Relaxed structures: amorphous Co54Nb20P17Fe9

A learned potential made each cell by melting and quenching, and DFT then relaxed it at 0 K.

A cell of the glass, with its volume free (Co53Fe9Nb20P17), relaxed in r2SCAN:
99
Lattice="10.6825 0 0 0 10.6825 0 0 0 10.6825" pbc="T T T"
Co 9.735 1.102 0.107
Co 3.152 2.59 0.065
Co 7.902 2.965 0.147
Co 3.21 6.584 0.122
Fe 6.842 8.655 0.195
Co 0.982 10.292 0.311
P 1.132 1.75 0.418
Nb 0.604 7.394 0.429
Co 9.74 5.012 0.571
Co 5.307 1.946 0.901
Co 2.958 8.845 0.884
P 5.112 9.991 0.89
Fe 1.36 4.8 0.988
Nb 7.515 0.465 1.21
Fe 9.521 9.484 1.173
Co 6.482 4.617 1.512
Nb 8.167 6.791 1.555
Nb 4.064 4.406 1.81
Nb 4.97 7.475 1.841
Nb 10.011 2.973 1.923
Nb 2.936 0.556 2.203
Co 1.859 2.713 2.222
P 1.213 9.215 2.197
Co 2.204 6.763 2.325
Co 0.187 0.678 2.38
P 7.234 2.735 2.447
Co 7.189 8.959 2.666
Fe 10.448 5.69 2.754
Co 5.166 10.273 3.006
Co 10.32 7.974 3.069
Co 8.319 4.527 3.258
Co 5.244 1.9 3.41
Co 1.66 4.567 3.455
Co 6.627 6.397 3.539
Co 3.125 8.667 3.452
Co 9.339 10.179 3.553
Co 7.333 0.64 3.676
Co 5.784 4.123 3.918
Co 9.039 2.054 4.013
P 8.337 7.803 4.032
Co 3.349 2.986 4.226
Nb 3.683 5.96 4.311
Fe 1.11 9.788 4.345
Nb 1.011 1.755 4.592
Co 10.26 4.061 4.645
Nb 5.393 8.414 4.651
Nb 1.225 7.06 4.951
Nb 3.535 0.151 5.11
Co 9.481 6.192 5.06
Co 6.805 2.391 5.316
P 5.994 0.321 5.355
Co 7.683 9.585 5.356
P 5.76 5.928 5.541
Co 9.903 8.541 5.542
Fe 7.653 4.645 5.64
Co 9.783 0.31 5.686
Fe 1.745 4.068 5.743
Co 3.068 8.495 5.942
Fe 7.382 7.316 6.027
Nb 4.403 3.987 6.44
Nb 9.177 2.61 6.509
Co 2.837 1.868 6.696
Co 2.434 5.92 6.89
Nb 1.176 9.981 6.908
Co 4.693 7.248 7.021
Co 5.629 9.522 7
Co 5.326 1.492 7.152
P 0.797 2.192 7.248
Co 10.626 4.817 7.184
Co 7.671 0.507 7.28
P 6.673 3.224 7.329
P 8.702 6.041 7.259
Co 0.156 7.197 7.322
P 9.225 9.557 7.368
Co 6.289 5.529 7.727
Co 3.56 10.303 7.829
Co 10.054 0.77 8.206
Fe 2.345 3.735 8.23
Co 2.315 7.738 8.291
Co 8.268 4.161 8.42
Nb 7.191 8.074 8.373
Co 4.061 5.77 8.646
P 3.869 1.753 8.751
Co 1.731 1.2 9.001
Co 0.002 8.915 9.031
P 8.289 1.644 9.177
Co 1.22 5.643 9.246
Co 9.497 6.222 9.248
Nb 6.044 0.295 9.338
Nb 10.459 3.29 9.407
P 2.121 9.564 9.411
Nb 5.487 3.678 9.536
Nb 4.524 8.377 9.494
Co 8.481 10.072 9.523
P 3.052 4.606 10.127
P 8.967 8.06 10.212
P 7.623 5.106 10.272
Co 5.848 6.349 10.326
Co 3.594 0.219 10.359

A cell of the glass, with its volume free (Co55Fe9Nb20P17), relaxed in r2SCAN:
101
Lattice="10.7504 0 0 0 10.7504 0 0 0 10.7504" pbc="T T T"
Co 6.167 3.607 0.046
Co 0.164 2.599 0.127
Co 8.44 2.672 0.127
P 3.939 8.853 0.088
Nb 7.987 5.822 0.301
P 8.071 8.592 0.259
Co 8.518 0.045 0.383
Co 5.987 7.657 0.351
Co 1.617 4.671 0.481
Co 10.291 8.807 0.648
Co 0.122 0.305 0.771
P 5.293 5.622 0.763
Co 10.402 6.247 1.041
Nb 2.367 1.811 1.094
P 9.796 4.159 1.125
Fe 6.675 1.235 1.317
Co 4.408 10.528 1.451
P 2.061 6.776 1.628
Co 7.55 3.914 2.001
Co 4.216 7.64 2.102
Co 4.685 2.103 2.152
Nb 2.046 9.526 2.165
Fe 8.656 7.608 2.29
Co 0.601 3.316 2.394
Co 2.991 4.094 2.377
Co 5.32 4.212 2.432
Nb 9.201 1.964 2.506
Co 6.585 6.365 2.515
Nb 6.587 9.194 2.46
Co 9.674 10.153 2.521
Co 0.324 7.846 2.658
Co 0.707 0.882 3.094
Co 0.997 5.531 3.05
Nb 9.255 5.139 3.347
Co 3.256 0.745 3.485
Co 6.644 2.525 3.64
Co 7.67 0.335 3.679
P 2.088 2.545 3.743
P 4.223 5.493 3.746
Co 4.388 9.35 3.802
P 5.492 0.561 3.861
P 8.721 9.14 4.131
Nb 2.465 7.274 4.242
Co 5.411 7.321 4.39
Co 0.355 9.547 4.414
Co 7.791 7.08 4.494
Fe 6.537 4.867 4.559
Co 10.277 7.232 4.746
Co 10.679 3.025 4.843
P 8.374 3.107 4.833
Co 2.417 4.486 4.823
P 2.537 9.796 4.911
Fe 9.605 0.808 5.063
Nb 4.343 2.834 5.055
P 0.501 5.392 5.283
Fe 1.619 0.999 5.367
Nb 6.647 9.408 5.623
Co 4.262 0.291 5.794
Co 9.129 5.081 5.855
Co 4.451 5.57 5.857
Nb 6.661 1.544 6.119
Fe 9.347 8.925 6.274
Co 1.236 8.474 6.441
Nb 4.026 8.336 6.461
Co 2.186 6.203 6.617
P 8.289 7.009 6.577
P 0.195 10.427 6.572
P 2.38 2.308 6.92
Co 6.143 6.785 6.961
Co 0.758 4.103 7.101
Nb 8.892 2.912 7.287
Co 3.304 4.134 7.366
Fe 8.529 0.102 7.476
Co 0.306 1.617 7.515
Nb 5.916 4.066 7.466
Nb 10.623 6.755 7.626
Nb 2.604 10.572 7.706
Co 5.676 10.355 7.779
Co 4.452 1.904 7.934
Fe 4.044 6.228 8.126
Co 8.185 5.699 8.238
Co 2.4 7.997 8.526
Nb 7.543 8.417 8.548
Co 1.882 5.471 8.899
Co 4.956 8.326 8.885
Nb 10.62 9.561 8.891
Co 1.943 2.872 9.094
Nb 6.83 1.437 9.163
P 7.66 3.948 9.263
Co 5.972 5.965 9.347
Co 9.509 1.223 9.36
Nb 10.32 4.529 9.386
P 1.046 0.964 9.619
Co 4.167 10.703 9.602
Co 9.507 7.293 9.714
Nb 3.865 4.139 9.974
Fe 1.088 7.271 10.268
Co 2.027 9.878 10.374
Co 6.249 10.002 10.512
Co 4.613 1.857 10.561
Co 3.503 6.671 10.572

A cell of the glass, with its volume free (Co53Fe9Nb20P17), relaxed in r2SCAN:
99
Lattice="10.6997 0 0 0 10.6997 0 0 0 10.6997" pbc="T T T"
Fe 2.76 0.564 0.095
Co 2.457 8.806 0.177
Co 10.202 5.735 0.532
Co 4.328 7.177 0.478
Co 0.407 0.062 0.624
P 7.849 0.025 0.818
Co 0.327 8.025 0.842
Co 5.54 0.389 1.002
P 1.93 3.975 0.955
Nb 6.541 8.557 0.998
Nb 6.781 5.53 1.11
P 8.797 7.323 1.153
Co 3.623 2.725 1.379
Co 5.935 3.271 1.537
P 8.648 3.543 1.55
Nb 2.122 6.465 1.574
Co 9.365 1.301 1.905
Co 1.272 2.06 1.998
P 1.905 9.878 1.996
Co 4.242 5.015 2.126
Co 0.254 4.509 2.311
Co 3.897 8.963 2.346
P 5.112 6.999 2.534
Nb 9.614 9.396 2.454
Fe 3.287 0.847 2.741
Co 7.508 7.394 2.98
Co 7.347 10.365 2.958
Fe 10.082 6.7 3.051
Co 8.43 4.93 3.218
P 5.227 10.576 3.235
Co 1.271 8.274 3.285
Co 0.701 0.308 3.416
Nb 7.232 2.275 3.412
Fe 2.477 3.802 3.368
Co 4.673 2.816 3.549
Nb 10.223 2.835 3.936
Co 3.432 6.997 3.994
Co 1.354 5.787 4.109
Nb 5.74 5.173 4.34
Co 9.217 0.505 4.381
Co 2.235 1.782 4.54
Nb 5.672 8.447 4.542
Co 8.509 8.9 4.723
Co 4.457 0.873 5.04
Nb 2.861 9.618 5.047
Co 9.993 5.384 5.11
Co 8.014 6.637 5.078
Fe 0.031 9.562 5.176
P 1.124 7.559 5.299
Co 7.879 4.192 5.409
P 3.083 5.219 5.412
Nb 6.995 0.051 5.53
Co 3.976 3.311 5.723
Co 1.435 3.702 5.713
Co 6.163 2.673 5.816
Co 0.307 1.401 6.044
Co 8.53 1.987 6.037
P 10.026 3.587 6.437
P 6.144 6.813 6.381
Co 9.784 7.679 6.443
Nb 3.662 7.307 6.656
Co 7.361 8.469 6.876
Co 5.565 4.874 7.02
P 5.162 1.068 7.064
Nb 0.916 5.77 7.117
Co 5.123 9.542 7.071
P 1.319 10.412 7.136
Nb 2.752 1.69 7.224
Co 1.371 8.286 7.302
Nb 9.418 10.452 7.401
Nb 8.371 5.82 7.585
Fe 7.427 3.486 7.736
Fe 3.165 4.492 7.767
Co 7.179 1.196 7.947
Co 0.914 3.311 8.081
Co 9.43 2.365 8.274
Co 4.997 2.934 8.356
P 8.853 8.225 8.415
Co 3.114 9.475 8.523
Co 0.767 1.049 8.915
Nb 5.528 7.223 8.899
Co 4.777 0.531 9.129
P 10.273 4.895 9.084
Co 10.653 7.144 9.138
Fe 2.534 7.125 9.219
Nb 6.887 9.802 9.187
Co 6.34 4.891 9.313
Co 0.667 9.41 9.358
Fe 2.629 2.64 9.616
Co 9.216 0.598 9.846
Co 1.628 5.037 9.765
Co 7.901 6.873 9.895
Co 8.474 4.38 10.025
Nb 7.345 2.25 10.294
Nb 4.155 4.868 10.3
Co 9.129 9.044 10.447
P 4.53 9.349 10.352
P 4.858 2.225 10.458
Nb 10.563 2.781 10.658

A cell of the glass, with its volume free (Co55Fe9Nb20P17), relaxed in r2SCAN:
101
Lattice="10.7615 0 0 0 10.7615 0 0 0 10.7615" pbc="T T T"
Co 5.324 5.379 0.035
P 8.214 1.739 0.087
Co 8.931 7.609 0.171
Fe 8.04 5.298 0.372
Co 10.307 9.881 0.524
Co 9.654 3.457 0.732
Co 1.655 6.801 0.791
Co 6.564 7.189 0.858
Nb 4.707 1.09 1.067
Co 2.255 1.724 1.317
Co 4.067 3.603 1.372
P 3.561 5.807 1.527
Co 10.067 5.769 1.559
Fe 5.39 9.337 1.551
Nb 8.106 9.81 1.628
Nb 1.414 4.257 1.661
Co 3.17 8.629 1.756
Co 1.598 10.254 1.838
Nb 10.274 1.434 1.956
Co 7.293 1.735 2.004
Nb 6.412 4.122 2.163
Nb 10.673 7.991 2.259
Co 7.962 6.406 2.659
Co 5.242 6.544 2.82
P 2.921 2.634 3.118
Co 3.652 0.166 3.191
Nb 9.172 4.033 3.152
P 6.732 8.255 3.198
Co 2.498 6.774 3.301
Co 10.489 10.145 3.428
Co 6.026 0.162 3.516
Fe 5.102 2.401 3.478
P 0.437 5.783 3.514
Co 1.471 0.962 3.678
Co 3.99 4.637 3.653
Co 8.299 0.321 3.793
Co 8.757 8.484 3.937
Fe 1.804 9.047 3.857
Fe 0.959 3.429 4.114
Nb 4.444 8.625 4.157
Co 7.382 2.475 4.381
Co 6.34 4.748 4.663
Nb 10.187 1.608 5.049
Co 4.597 6.35 5.296
Nb 7.984 6.393 5.306
Co 6.732 9.126 5.281
Co 10.317 5.226 5.367
Nb 2.271 5.266 5.428
P 9.466 9.921 5.395
P 2.974 10.233 5.391
Nb 2.837 2.001 5.639
P 8.797 3.738 5.633
P 5.48 2.128 5.658
Nb 10.7 7.568 5.717
Co 0.895 10.357 5.799
Co 4.981 0.029 5.875
Co 2.463 7.905 5.992
Nb 7.468 0.567 6.296
Co 4.484 4.07 6.266
Co 0.647 3.392 6.474
Co 4.653 8.623 6.742
Co 8.614 8.671 6.927
P 6.643 7.817 7.019
Nb 6.948 3.379 7.192
Co 6.211 5.73 7.23
Co 9.333 2.377 7.32
Co 9.795 0.097 7.403
Co 9.11 5.189 7.547
Co 0.926 5.652 7.467
Fe 3.001 10.588 7.615
Fe 1.015 1.249 7.842
Nb 3.773 6.119 7.829
Nb 2.505 3.514 8.024
Fe 0.822 9.195 7.989
Co 6.374 9.904 8.162
Nb 5.046 1.321 8.314
Co 10.14 7.449 8.322
P 10.68 3.447 8.588
P 3.434 8.529 8.586
Co 7.707 1.27 8.673
Co 4.915 4.051 8.709
Co 7.846 6.922 8.858
Co 5.556 7.621 8.944
Co 1.796 7.141 9.032
P 6.85 4.958 9.214
Nb 8.835 9.674 9.249
Co 8.539 3.538 9.375
Co 9.979 1.381 9.64
Co 2.873 0.992 9.701
Nb 10.752 5.466 9.978
Co 4.53 9.816 9.995
Co 1.186 2.886 10.249
P 3.794 2.887 10.162
Co 2.839 4.985 10.172
P 0.229 8.072 10.28
P 6.679 8.915 10.301
Fe 2.177 9.362 10.401
Co 6.274 2.931 10.535
Co 6.606 0.284 10.554
P 0.988 0.643 10.645
Co 3.833 7.342 10.618
